Relaxed crystal structures

Sc8ZrN6 (R-3), relaxed in r2SCAN+rVV10:
{"group": "R-3", "cell": {"a": 5.563, "c": 23.707}, "sites": [["Sc", "6c", 0, 0, 0.3334], ["Sc", "18f", 0.0003, 0.3358, 0.895], ["Zr", "3a", 0, 0, 0], ["N", "18f", 0.0001, 0.3339, 0.0566]]}

Sc8HfN6 (R-3), relaxed in r2SCAN+rVV10:
{"group": "R-3", "cell": {"a": 5.549, "c": 23.647}, "sites": [["Sc", "6c", 0, 0, 0.3334], ["Sc", "18f", 0.0003, 0.3366, 0.895], ["Hf", "3a", 0, 0, 0], ["N", "18f", 0.0001, 0.3301, 0.0559]]}

Sc8TiN6 (R-3), relaxed in r2SCAN+rVV10:
{"group": "R-3", "cell": {"a": 5.508, "c": 23.452}, "sites": [["Sc", "6c", 0, 0, 0.3334], ["Sc", "18f", 0.0003, 0.3342, 0.8958], ["Ti", "3a", 0, 0, 0], ["N", "18f", 0.0001, 0.3283, 0.0552]]}

Y8TiN6 (R-3), relaxed in r2SCAN+rVV10:
{"group": "R-3", "cell": {"a": 5.948, "c": 25.575}, "sites": [["Y", "6c", 0, 0, 0.3334], ["Y", "18f", 0.0002, 0.3327, 0.8972], ["Ti", "3a", 0, 0, 0], ["N", "18f", 0.0001, 0.3213, 0.0532]]}

Y8ZrN6 (R-3), relaxed in r2SCAN+rVV10:
{"group": "R-3", "cell": {"a": 5.983, "c": 25.762}, "sites": [["Y", "6c", 0, 0, 0.3334], ["Y", "18f", 0.0003, 0.335, 0.8965], ["Zr", "3a", 0, 0, 0], ["N", "18f", 0.0001, 0.3236, 0.0539]]}

Sc8VN6 (R-3), relaxed in r2SCAN+rVV10:
{"group": "R-3", "cell": {"a": 5.511, "c": 23.386}, "sites": [["Sc", "6c", 0, 0, 0.3333], ["Sc", "18f", 0, 0.3316, 0.8962], ["V", "3a", 0, 0, 0], ["N", "18f", 0, 0.3328, 0.0555]]}
